Relaxed crystal structures

LiCd2InS4 (Cm), relaxed in r2SCAN+rVV10:
{"group": "Cm", "cell": {"a": 14.999, "b": 4.058, "c": 7.096, "beta": 118.07}, "sites": [["Li", "2a", 0, 0, 0], ["Cd", "2a", 0.2504, 0, 0.899], ["Cd", "2a", 0.7471, 0, 0.4207], ["In", "2a", 0.5014, 0, 0.4768], ["S", "2a", 0.0556, 0, 0.7161], ["S", "2a", 0.3135, 0, 0.3035], ["S", "2a", 0.5585, 0, 0.2089], ["S", "2a", 0.8195, 0, 0.8144]]}
